Relaxed structures: amorphous SiO2/HfO2 with an oxide layer of 75% Ce and 25% Y

Each slab has the added oxide between SiO2 below and HfO2 above. Learned potentials melted, quenched and relaxed it. DFT then relaxed only its middle, for up to 12 steps.

A slab (Ce6Hf24O111Si24Y2), relaxed in r2SCAN:
167
Lattice="10.5 0 0 0 10.5 0 0 0 30" pbc="T T F"
O 6.931 1.698 5.439
O 6.355 4.455 5.669
O 7.755 9.486 5.664
O 8.863 3.273 5.788
O 6.727 7.056 5.939
O 9.401 7.14 6.026
Si 7.271 3.165 6.083
Si 6.895 0.259 6.241
O 5.298 10.439 6.243
O 0.881 2.665 6.277
Si 8.002 7.991 6.325
O 4.234 6.1 6.354
Si 5.842 5.8 6.484
O 1.516 6.285 6.492
O 3.029 1.208 6.861
Si 10.006 3.238 6.926
O 3.01 3.944 6.884
Si 10.464 6.344 7.033
Si 2.876 5.554 7.077
Si 2.219 2.569 7.195
Si 4.367 0.51 7.447
O 10.113 4.796 7.372
O 7.133 3.147 7.696
O 7.339 0.576 7.8
O 8.03 8.326 7.91
O 6.109 5.636 8.072
O 9.803 2.257 8.244
O 5.075 1.674 8.349
O 4.183 9.731 8.409
O 10.271 7.116 8.457
Si 6.678 1.872 8.567
O 2.779 5.827 8.677
O 1.797 2.549 8.775
Si 8.895 7.682 9.115
Si 0.372 2.782 9.488
Si 6.41 6.27 9.529
O 5.553 7.649 9.593
O 8.012 6.443 9.672
Si 4.759 9.05 9.79
O 0.693 4.38 10.023
Si 2.007 5.417 10.036
O 6.901 1.969 10.143
O 9.002 8.752 10.273
O 1.011 9.508 10.385
O 5.78 10.076 10.514
O 1.591 6.816 10.731
O 3.238 4.709 10.818
O 6.103 5.292 10.801
O 3.515 8.697 10.792
O 0.068 2.002 10.861
Si 1.938 8.38 11.013
Si 6.563 0.803 11.251
Ce 9.808 9.919 11.778
O 8.001 0.462 11.854
O 3.134 2.47 12.238
Si 3.408 4.097 12.286
O 5.594 1.292 12.446
Si 6.352 4.989 12.368
O 1.438 8.54 12.602
O 7.449 3.787 12.68
Ce 0.731 2.907 12.811
O 4.867 4.49 12.909
O 2.068 4.567 13.101
O 6.888 6.318 13.169
O 8.643 8.514 13.156
O 0.283 1.096 13.556
Hf 4.049 1.177 13.623
O 3.34 9.84 13.825
Si 7.954 7.338 13.964
Si 7.972 3.2 14.123
Si 2.044 8.823 14.072
O 9.513 3.748 14.374
O 8.148 1.639 14.578
O 9.163 6.41 14.594
O 2.82 7.503 14.604
O 2.763 2.293 14.753
O 6.731 3.618 15.135
O 0.961 9.411 15.081
O 5.232 0.562 15.2
O 7.061 7.872 15.263
Y 4.93 8.716 15.369
Y 10.26 0.533 15.706
O 4.816 6.317 15.895
O 1.942 4.608 15.972
Si 2.464 3.05 16.126
Ce 10.057 5.288 16.076
Ce 6.784 1.435 16.36
Hf 2.827 6.477 16.364
O 8.247 10.402 16.531
Ce 6.417 5.243 16.648
O 1.101 2.288 16.75
O 0.899 6.944 16.964
O 3.466 8.39 16.963
O 3.773 3.044 17.067
O 8.387 6.16 17.09
O 8.255 3.414 17.185
O 5.891 9.152 17.435
Ce 7.9 8.448 17.589
O 10.459 9.997 17.889
O 5.84 4.212 18.435
O 3.378 6.199 18.351
O 5.959 1.505 18.527
Hf 0.848 8.384 18.522
O 6.251 6.814 18.56
Si 8.882 3.425 18.655
O 10.29 4.339 18.687
Hf 4.54 8.047 18.678
O 2.751 1.15 18.768
Hf 1.162 2.403 18.841
O 9.567 1.942 18.851
Hf 4.386 2.818 19.036
O 9.64 7.479 18.998
O 2.406 3.782 19.378
O 2.663 8.558 19.386
O 7.902 9.707 19.526
O 8.11 4.259 19.831
O 4.76 9.554 20.047
Hf 9.602 0.252 20.126
Hf 6.232 5.454 20.131
Hf 9.62 5.852 20.144
Hf 6.297 0.381 20.17
Hf 2.931 5.546 20.204
O 0.72 9.539 20.335
Hf 2.756 10.367 20.295
O 4.564 4.258 20.517
O 0.919 1.532 20.647
O 1.051 6.403 20.568
O 4.564 6.802 20.62
O 4.483 1.509 20.695
O 7.884 6.635 20.75
O 7.967 1.423 20.776
O 2.729 0.308 22.328
O 6.231 0.308 22.327
O 9.727 0.302 22.325
O 2.723 5.556 22.325
O 6.229 5.559 22.323
O 9.732 5.552 22.323
O 2.729 2.833 22.516
O 6.229 2.834 22.514
O 9.729 2.828 22.519
O 2.729 8.083 22.517
O 6.228 8.085 22.514
O 9.73 8.079 22.516
Hf 0.979 1.714 22.808
Hf 4.479 1.717 22.808
Hf 7.978 1.715 22.809
Hf 0.978 6.963 22.809
Hf 4.477 6.968 22.806
Hf 7.978 6.966 22.804
Hf 2.728 4.301 23.907
Hf 6.229 4.301 23.904
Hf 9.729 4.3 23.908
Hf 2.729 9.55 23.909
Hf 9.729 9.548 23.908
Hf 6.23 9.551 23.908
O 0.977 0.34 24.28
O 4.479 0.342 24.279
O 7.979 0.342 24.284
O 0.98 3.149 24.334
O 4.479 3.151 24.334
O 7.976 3.152 24.334
O 0.976 5.59 24.284
O 4.477 5.592 24.275
O 7.978 5.593 24.276
O 0.979 8.399 24.336
O 4.48 8.4 24.335
O 7.978 8.4 24.331

A slab (Ce6Hf24O111Si24Y2), relaxed in r2SCAN:
167
Lattice="10.5 0 0 0 10.5 0 0 0 30" pbc="T T F"
O 0.493 5.216 5.407
O 2.573 7.153 5.595
O 10.473 7.84 5.85
O 10.097 2.412 6.011
Si 1.056 6.641 6.033
O 5.292 7.533 6.115
O 3.752 9.564 6.147
O 7.954 8.522 6.26
Si 0.107 3.94 6.399
Si 3.743 7.962 6.447
O 7.368 5.939 6.475
O 5.491 1.182 6.614
Si 6.806 7.455 6.731
O 10.063 10.273 6.737
Si 9.496 8.738 6.803
O 2.925 1.389 6.886
Si 4.159 0.345 7.039
O 8.011 1.134 7.147
Si 9.605 1.288 7.119
O 1.523 3.655 7.103
O 6.892 3.44 7.268
O 9.396 4.462 7.337
Si 6.64 1.864 7.545
Si 7.82 4.749 7.5
O 1.114 6.364 7.625
Si 2.595 2.684 7.777
O 3.295 7.754 8.012
O 3.906 3.559 8.096
O 6.683 7.696 8.342
O 9.544 8.254 8.364
O 10.08 1.79 8.613
O 5.128 5.672 8.564
O 4.412 10.347 8.576
Si 2.109 6.927 8.757
O 7.615 5.301 9.019
O 6.284 1.548 9.11
O 2.072 2.208 9.213
Si 4.027 4.717 9.217
Si 6.416 6.373 9.227
O 0.939 10.223 9.224
O 2.722 5.616 9.493
Si 0.773 1.302 9.607
Si 0.051 8.889 9.556
Si 5.347 0.407 9.798
O 1.197 7.746 9.819
O 6.134 9.63 10.423
O 4.52 3.951 10.582
O 5.999 6.847 10.698
O 9.676 9.323 10.818
O 4.582 1.238 10.964
O 0.506 1.583 11.156
Si 6.275 8.326 11.407
Si 4.23 2.698 11.609
O 7.783 7.997 11.871
O 2.739 2.651 12.149
O 0.521 4 12.301
Si 9.073 8.914 12.294
Si 1.128 2.512 12.381
O 2.656 6.291 12.373
Ce 7.295 4.697 12.5
O 5.308 8.561 12.644
O 8.125 2.955 12.734
O 5.273 3.047 12.846
Ce 0.688 6.05 13.037
O 10.149 7.946 12.96
O 8.481 10.134 13.17
O 5.926 5.722 13.409
O 0.763 1.738 13.751
Ce 3.975 6.928 13.852
O 8.999 5.255 13.988
Y 9.066 1.496 14.134
O 4.201 1.192 14.266
Si 5.297 2.369 14.374
Y 5.909 9.928 14.357
O 6.706 1.574 14.668
O 1.673 6.66 14.812
O 3.969 8.893 14.914
O 1.124 9.453 15.394
Ce 2.468 0.428 15.646
O 5.174 3.425 15.591
Si 9.056 5.166 15.589
O 4.507 6.348 15.807
O 6.684 8.47 15.764
O 9.983 3.885 16.031
O 9.702 6.543 16.156
O 8.955 1.028 16.268
O 7.584 5.328 16.278
Hf 0.925 7.734 16.426
O 5.18 10.445 16.492
O 1.704 2.391 16.807
Hf 4.738 8.382 16.824
Hf 5.562 5.008 16.909
O 9.471 8.957 16.905
Hf 7.981 7.472 16.998
Si 0.746 3.677 17.092
O 2.766 7.937 17.205
Ce 6.471 1.485 17.315
O 1.548 5.072 17.287
Si 9.227 10.473 17.467
O 6.004 6.938 17.707
O 2.311 10.482 17.72
O 6.391 3.518 18.191
O 7.831 0.053 18.34
O 10.396 0.393 18.55
O 4.357 5.03 18.504
O 0.698 7.469 18.548
O 4.818 1.5 18.645
O 0.25 3.285 18.594
O 4.544 9.009 18.797
O 8.2 7.311 18.869
Hf 1.865 1.603 19.005
Hf 2.348 5.301 19.154
Hf 2.347 8.739 19.192
O 2.985 3.277 19.608
O 3.221 6.993 19.836
Hf 5.098 3.416 19.864
Ce 5.568 7.071 19.96
O 2.933 0.152 20.106
Hf 4.912 0.086 20.247
Hf 9.8 7.329 20.212
O 8.598 2.097 20.372
Hf 9.787 3.705 20.389
O 8.959 5.42 20.376
Hf 9.507 0.353 20.451
O 1.046 5.188 20.645
O 8.871 9.008 20.619
O 0.738 1.728 20.692
O 5.97 5.121 20.686
O 1.009 8.752 20.717
O 5.904 1.801 20.787
O 6.065 8.976 20.793
O 4.909 0.086 22.397
O 10.16 0.083 22.393
O 4.909 3.59 22.399
O 10.161 3.584 22.389
O 4.909 7.086 22.399
O 10.158 7.083 22.39
O 2.189 0.082 22.596
O 7.439 0.082 22.583
O 2.191 3.581 22.593
O 7.44 3.582 22.584
O 2.19 7.084 22.595
O 7.436 7.08 22.591
Hf 1.077 1.832 22.878
Hf 6.324 1.832 22.874
Hf 1.077 5.332 22.875
Hf 6.322 5.33 22.882
Hf 1.076 8.831 22.878
Hf 6.324 8.832 22.877
Hf 3.663 0.082 23.984
Hf 8.91 0.08 23.975
Hf 3.662 3.582 23.985
Hf 8.912 3.579 23.974
Hf 3.662 7.082 23.986
Hf 8.913 7.079 23.976
O 10.208 1.835 24.349
O 10.208 5.329 24.346
O 10.209 8.828 24.349
O 2.517 1.832 24.41
O 4.959 1.835 24.351
O 7.766 1.83 24.398
O 2.516 5.333 24.405
O 4.959 5.333 24.361
O 7.767 5.328 24.404
O 2.518 8.833 24.409
O 4.961 8.835 24.355
O 7.768 8.833 24.398

A slab (Ce6Hf24O111Si24Y2), relaxed in r2SCAN:
167
Lattice="10.5 0 0 0 10.5 0 0 0 30" pbc="T T F"
O 1.396 0.926 5.463
O 4.021 1.155 5.505
O 2.792 8.955 5.51
O 6.609 2.054 5.658
O 0.823 3.657 5.768
Si 2.76 0.124 5.923
O 9.337 1.757 5.91
O 4.731 3.863 6.033
O 4.261 6.503 5.96
Si 0.438 2.083 6.153
Si 5.057 2.26 6.191
Si 2.963 7.455 6.34
O 1.676 6.366 6.357
O 9.622 5.495 6.569
Si 7.914 2.068 6.663
Si 0.707 5.04 6.707
Si 5.08 5.308 6.758
O 6.716 5.609 6.771
Si 8.201 5.135 7.34
O 8.079 3.522 7.367
O 2.84 0.066 7.542
O 0.707 1.94 7.735
O 5.08 1.998 7.804
O 3.342 8.028 7.818
O 7.493 1.018 7.854
O 5.368 9.921 8.117
O 1.086 4.467 8.219
O 4.499 5.243 8.287
Si 3.788 9.513 8.311
Si 6.01 0.874 8.533
O 8.447 5.785 8.797
Si 0.792 3.009 8.938
O 9.848 3.173 9.668
Si 4.407 5.855 9.738
O 5.407 7.112 9.794
O 0.413 6.417 9.877
O 1.847 2.499 10.01
O 3.877 9.284 9.985
O 5.808 1.303 10.093
Si 9.305 6.332 10.081
O 2.956 6.367 10.159
O 7.363 3.818 10.469
O 8.75 7.769 10.534
O 4.844 4.636 10.715
Si 5.096 8.43 10.714
O 6.528 9.179 10.735
Si 8.935 3.665 10.913
Si 1.594 6.105 10.963
O 9.231 5.23 11.286
Si 5.121 1.58 11.53
Si 2.133 2.981 11.535
Si 6.186 4.229 11.485
Si 7.896 8.751 11.501
O 1.761 4.571 11.561
O 3.648 2.35 11.684
O 8.667 10.091 11.891
O 9.138 2.685 12.146
O 1.397 7.164 12.153
O 4.902 7.715 12.208
O 5.968 2.808 12.304
O 4.879 0.269 12.379
O 1.54 9.928 12.533
O 6.431 5.397 12.583
O 1.426 2.164 12.737
O 7.46 7.817 12.816
Ce 9.876 0.884 13.094
Si 6.071 6.953 13.085
Si 1.24 8.451 13.124
Y 3.061 0.705 13.452
O 10.228 8.64 13.664
O 2.365 8.167 14.288
O 7.939 1.774 14.582
O 5.845 6.797 14.647
O 4.595 1.694 14.836
Ce 6.286 2.91 14.846
O 10.423 0.813 15.134
Ce 8.902 7.732 15.128
O 7.545 9.508 15.425
O 10.487 6.4 15.479
O 2.623 10.34 15.71
Si 2.755 8.67 15.77
O 1.37 3.66 16.022
O 3.38 5.734 16.081
O 4.322 8.536 16.216
Ce 8.461 0.474 16.493
O 6.017 4.392 16.504
Hf 5.109 6.361 16.529
Hf 1.418 5.545 16.613
Y 4.653 0.408 16.702
Ce 1.261 1.74 16.744
O 7.786 6.47 16.668
O 9.734 8.97 16.836
O 6.455 1.776 16.927
O 1.91 7.897 16.932
O 9.627 2.18 17.436
O 3.301 2.044 17.498
O 10.072 5.077 17.763
Si 8.697 5.923 17.848
Hf 6.328 3.306 18.347
O 4.704 7.045 18.464
O 2.031 5.087 18.61
O 7.853 4.792 18.739
O 4.427 10.052 18.711
O 8.402 10.177 18.72
O 1.1 10.262 18.706
O 4.769 4.547 18.811
Hf 10.008 8.898 18.795
Ce 2.994 8.425 18.925
O 1.158 2.588 19.017
O 8.822 7.091 19.016
Hf 9.688 3.274 19.149
Hf 3.173 3.251 19.186
O 5.108 2.165 19.448
O 7.827 2.366 19.448
O 0.871 7.539 19.517
Hf 4.808 5.954 20.331
Hf 8.248 0.63 20.448
Hf 1.188 0.835 20.442
Hf 1.414 5.842 20.386
Hf 4.596 0.525 20.457
O 2.939 1.823 20.634
Hf 7.892 5.969 20.576
O 3.116 7.042 20.617
O 6.401 7.153 20.604
O 9.943 1.888 20.666
O 9.992 4.829 20.704
O 9.925 9.801 20.835
O 3.013 4.519 20.913
O 6.466 4.589 20.922
O 2.894 9.821 20.884
O 6.454 10.28 20.916
O 1.209 0.526 22.562
O 4.719 0.526 22.564
O 8.208 0.526 22.565
O 1.213 5.777 22.562
O 4.717 5.775 22.563
O 8.211 5.776 22.563
O 1.213 3.246 22.751
O 4.715 3.245 22.753
O 8.217 3.246 22.755
O 1.209 8.497 22.765
O 4.712 8.496 22.762
O 8.207 8.495 22.764
Hf 2.965 4.36 23.04
Hf 6.465 4.363 23.04
Hf 9.964 4.361 23.041
Hf 2.961 9.608 23.046
Hf 9.957 9.609 23.049
Hf 6.46 9.613 23.052
Hf 1.211 1.773 24.145
Hf 4.713 1.774 24.147
Hf 8.213 1.775 24.149
Hf 1.21 7.02 24.151
Hf 4.711 7.021 24.151
Hf 8.207 7.02 24.152
O 2.961 0.474 24.518
O 6.461 0.478 24.528
O 9.958 0.475 24.521
O 2.961 5.721 24.518
O 6.462 5.723 24.522
O 9.961 5.723 24.52
O 2.962 2.916 24.565
O 6.463 2.92 24.566
O 9.966 2.918 24.571
O 2.961 8.164 24.574
O 6.458 8.167 24.58
O 9.957 8.164 24.576

A slab (Ce6Hf24O111Si24Y2), relaxed in r2SCAN:
167
Lattice="10.5 0 0 0 10.5 0 0 0 29" pbc="T T F"
O 1.267 0.123 5.125
O 0.49 7.967 5.23
O 6.557 0.323 5.32
O 2.345 2.781 5.297
O 3.813 0.568 5.437
O 9.202 10.196 5.366
O 9.549 5.747 5.618
O 5.148 8.707 5.726
Si 0.176 9.542 5.698
Si 2.338 1.19 5.755
O 1.743 5.409 5.783
O 7.135 4.186 5.943
O 4.388 4.452 6.011
Si 0.481 6.482 6.016
O 7.004 6.656 6.039
Si 5.132 10.328 5.983
Si 2.765 4.144 6.153
Si 8.097 5.47 6.319
Si 7.849 10.387 6.251
Si 6.256 7.944 6.658
Si 5.749 4.013 6.834
O 7.51 8.94 6.922
O 1.971 1.234 7.338
O 0.181 9.492 7.312
O 5.652 2.505 7.388
O 7.8 0.941 7.512
O 5.297 0.058 7.608
O 0.517 6.892 7.59
O 2.685 3.723 7.723
O 8.501 5.274 7.894
O 5.387 7.601 7.988
Si 6.307 1.23 8.16
O 5.978 4.854 8.225
Si 0.326 8.301 8.38
Si 2.272 2.344 8.468
Si 7.312 5.268 9.032
O 3.586 1.93 9.363
O 9.578 7.918 9.389
O 1.459 8.855 9.416
O 1.058 2.57 9.494
Si 5.841 7.707 9.537
O 7.15 6.756 9.621
O 6.458 1.22 9.752
O 6.182 9.175 10.113
O 7.394 4.278 10.326
O 4.658 7.096 10.414
Si 6.107 0.083 10.893
Si 3.977 2.004 10.935
Si 1.257 9.47 10.911
O 1.487 0.522 11.012
Si 9.67 7.712 11.012
Si 1.181 2.125 11.059
O 5.162 3.033 11.318
O 4.561 0.517 11.359
O 0.448 6.706 11.369
O 10.25 9.184 11.487
Si 6.419 3.999 11.612
O 2.646 2.58 11.69
O 10.412 2.625 11.841
O 3.011 5.989 11.929
Si 4.544 6.58 11.945
O 8.396 7.441 11.929
O 2.283 8.61 11.855
O 5.731 5.421 12.115
O 7.025 0.172 12.198
Si 1.801 7.021 12.229
O 7.295 3.495 12.87
O 4.763 7.682 13.063
O 9.975 0.474 13.552
Ce 7.728 6.065 13.691
Ce 8.54 9.698 13.713
Ce 9.637 2.727 13.839
O 1.592 7.182 13.799
Y 3.523 9.404 13.92
O 3.754 1.288 14.005
O 1.238 4.035 13.957
Ce 5.888 1.643 14.231
O 9.266 4.773 14.385
O 9.014 7.481 14.567
O 5.673 9.836 14.631
O 7.856 1.2 14.717
Hf 2.803 2.961 14.792
O 4.935 3.405 14.993
O 1.815 9.975 14.989
O 1.03 2.043 15.314
Ce 1.014 5.762 15.294
O 6.631 6.719 15.35
O 3.044 4.958 15.456
Hf 5.821 8.432 16.004
O 0.367 8.084 16.148
O 3.815 8.325 16.052
O 7.923 9.157 16.135
Si 1.042 9.543 16.27
O 9.262 2.683 16.432
Si 0.136 1.849 16.602
O 10.371 0.205 16.693
Hf 4.54 4.412 16.825
Hf 8.964 7.524 16.824
O 3.136 2.779 16.86
O 9.852 5.622 16.983
O 6.453 3.998 17.244
O 6.221 1.498 17.3
Ce 7.889 0.445 17.619
O 1.985 6.158 17.558
O 4.794 6.332 17.611
O 1.887 9.482 17.705
Hf 8.332 4.398 17.797
O 5.992 9.366 17.761
Hf 3.126 7.687 17.882
O 0.782 2.389 17.976
O 7.631 6.375 17.976
O 9.731 8.318 18.503
O 8.163 2.517 18.748
O 4.372 3.773 18.834
Hf 2.774 2.482 18.867
Hf 6.057 2.592 19.137
Y 0.561 5.954 19.188
O 9.55 0.508 19.334
O 4.295 1.122 19.286
Hf 6.026 6.395 19.302
O 9.583 4.38 19.406
Hf 0.542 9.6 19.37
O 4.312 8.013 19.463
Hf 5.263 9.819 19.54
Hf 10.101 2.441 19.669
O 6.81 0.695 19.837
O 1.747 4.028 19.822
O 6.842 4.491 19.807
O 1.647 7.882 19.804
O 1.606 0.945 19.878
O 6.884 8.004 19.947
O 0.489 2.596 21.496
O 5.735 2.602 21.502
O 0.48 6.1 21.5
O 5.732 6.096 21.487
O 0.482 9.591 21.502
O 5.735 9.592 21.495
O 3.013 2.594 21.695
O 8.262 2.599 21.69
O 3.006 6.096 21.689
O 8.26 6.099 21.699
O 3.01 9.594 21.69
O 8.261 9.6 21.703
Hf 1.898 0.845 21.981
Hf 7.149 0.848 21.986
Hf 1.897 4.345 21.979
Hf 7.146 4.349 21.98
Hf 1.892 7.845 21.984
Hf 7.148 7.848 21.98
Hf 4.481 2.596 23.084
Hf 9.732 2.598 23.079
Hf 4.483 6.095 23.072
Hf 9.731 6.097 23.087
Hf 4.481 9.593 23.077
Hf 9.733 9.597 23.089
O 5.774 7.842 23.448
O 0.526 0.847 23.452
O 3.335 0.843 23.508
O 5.774 0.845 23.453
O 8.586 0.854 23.514
O 0.525 4.349 23.452
O 3.334 4.347 23.506
O 8.584 4.346 23.509
O 5.775 4.352 23.452
O 0.525 7.848 23.462
O 3.334 7.845 23.504
O 8.583 7.848 23.514

A slab (Ce6Hf24O111Si24Y2), relaxed in r2SCAN:
167
Lattice="10.5 0 0 0 10.5 0 0 0 30" pbc="T T F"
O 7.506 3.908 5.3
O 5.923 6.235 5.49
O 10.264 2.8 5.577
Si 8.931 3.667 6.086
O 4.933 3.802 6.133
Si 6.281 4.722 6.061
O 3.517 6.931 6.119
O 5.306 8.948 6.131
O 1.143 0.468 6.207
O 2.437 2.69 6.214
O 4.754 1.205 6.425
O 9.44 5.187 6.396
Si 5.055 7.336 6.355
Si 0.943 2.064 6.493
O 1.452 8.335 6.614
Si 3.985 2.627 6.762
O 1.377 5.684 6.938
Si 2.263 7.018 7.122
Si 4.836 10.209 7.09
Si 1.723 9.815 7.192
O 8.547 2.899 7.469
O 3.308 9.922 7.517
O 6.855 5.044 7.55
Si 10.419 5.594 7.617
O 5.298 7.05 7.942
O 0.447 2.175 8.062
O 3.798 2.827 8.367
O 10.167 6.987 8.394
O 5.816 10.239 8.396
Si 6.586 6.3 8.535
Si 9.658 3 8.647
O 7.691 7.498 8.6
O 1.031 9.946 8.614
O 2.628 7.058 8.702
O 10.247 4.505 8.799
Si 9.079 7.442 9.473
Si 3.896 2.538 9.937
O 6.404 5.726 10.021
O 4.189 8.957 10.038
Si 5.286 10.169 9.957
O 9.075 2.581 10.063
Si 3.059 7.802 10.07
O 9.549 8.895 10.069
Si 0.595 9.524 10.134
O 4.496 1.078 10.267
O 4.687 3.809 10.475
O 9.123 6.358 10.663
O 1.663 8.402 10.67
O 2.478 2.578 10.754
O 0.871 4.732 11.001
O 3.552 6.629 11.03
O 6.507 10.011 10.981
Si 5.91 4.633 11.101
O 0.536 0.078 11.344
O 6.967 3.477 11.415
Si 8.502 3.001 11.544
Si 10.091 5.51 11.686
Si 1.802 3.691 11.78
O 9.21 4.268 12.229
O 8.63 1.647 12.367
O 5.356 5.428 12.414
Si 3.782 5.874 12.427
Ce 8.191 10.111 12.381
O 2.954 4.507 12.54
O 0.158 6.45 12.802
Ce 2.021 0.807 12.947
O 1.145 2.721 12.894
O 3.554 9.938 13.052
O 6.936 8.053 13.255
O 3.296 6.85 13.628
Y 1.105 7.898 13.936
O 9.331 8.719 13.865
O 7.399 0.253 14.252
Ce 4.886 8.628 14.358
Si 8.05 7.917 14.453
O 1.144 10.086 14.594
O 3.563 3.796 15.249
O 8.45 6.581 15.263
O 5.155 6.767 15.439
O 7.088 8.696 15.634
O 3.15 8.805 15.568
O 2.865 1.01 15.821
O 0.984 6.906 15.753
Si 7.195 10.391 15.839
Si 2.148 10.077 15.928
Ce 3.211 5.566 15.974
O 5.722 0.456 16.196
Y 4.445 2.262 16.555
O 8.366 0.036 16.912
Hf 9.94 6.342 16.911
O 1.419 4.751 17.019
Ce 6.671 6.536 16.994
O 5.179 4.563 17.213
O 8.504 4.969 17.335
O 1.452 9.677 17.316
O 8.869 7.839 17.654
O 5.515 8.116 17.892
O 3.656 2.713 18.672
Hf 8.647 9.687 18.756
O 10.38 5.832 18.945
O 6.819 0.365 19.048
O 10.297 0.482 19.048
Ce 1.614 4.082 18.965
O 3.466 5.497 19.032
O 6.91 3.119 19.051
O 10.149 3.153 19.066
O 6.733 5.689 19.148
O 3.47 10.414 19.187
Hf 5.15 4.19 19.26
Hf 8.533 4.348 19.3
Hf 5.348 9.498 19.325
Hf 1.407 9.693 19.308
O 7.329 8.553 19.911
O 10.128 8.64 19.869
O 1.946 7.867 20.025
Hf 3.458 1.498 20.555
Hf 6.909 1.677 20.628
Hf 10.229 1.734 20.636
O 1.71 2.639 20.613
Hf 0.045 6.882 20.611
O 4.902 7.982 20.625
Hf 3.378 6.65 20.655
Hf 6.714 6.91 20.715
O 5.067 2.752 20.789
O 8.559 2.946 20.949
O 8.646 5.834 20.965
O 1.618 0.207 21.084
O 5.191 0.242 21.121
O 8.608 0.374 21.066
O 5.119 5.448 21.098
O 1.607 5.536 21.096
O 3.372 6.686 22.744
O 6.87 6.69 22.743
O 10.376 6.687 22.747
O 3.373 1.439 22.76
O 6.874 1.443 22.76
O 10.374 1.438 22.761
O 3.373 4.157 22.945
O 6.875 4.162 22.947
O 10.377 4.157 22.942
O 3.373 9.412 22.951
O 6.875 9.415 22.954
O 10.373 9.411 22.951
Hf 1.623 0.026 23.243
Hf 5.123 0.025 23.242
Hf 8.625 0.027 23.244
Hf 1.626 5.274 23.226
Hf 5.123 5.273 23.225
Hf 8.627 5.273 23.223
Hf 3.374 2.689 24.342
Hf 6.875 2.691 24.342
Hf 10.376 2.691 24.341
Hf 3.372 7.932 24.333
Hf 6.873 7.933 24.333
Hf 10.373 7.935 24.334
O 1.627 1.392 24.719
O 5.125 1.391 24.718
O 8.625 1.394 24.719
O 1.627 6.637 24.703
O 5.122 6.636 24.701
O 8.622 6.639 24.697
O 1.624 3.836 24.76
O 5.123 3.834 24.758
O 8.627 3.836 24.757
O 1.621 9.079 24.764
O 5.122 9.077 24.762
O 8.624 9.079 24.766
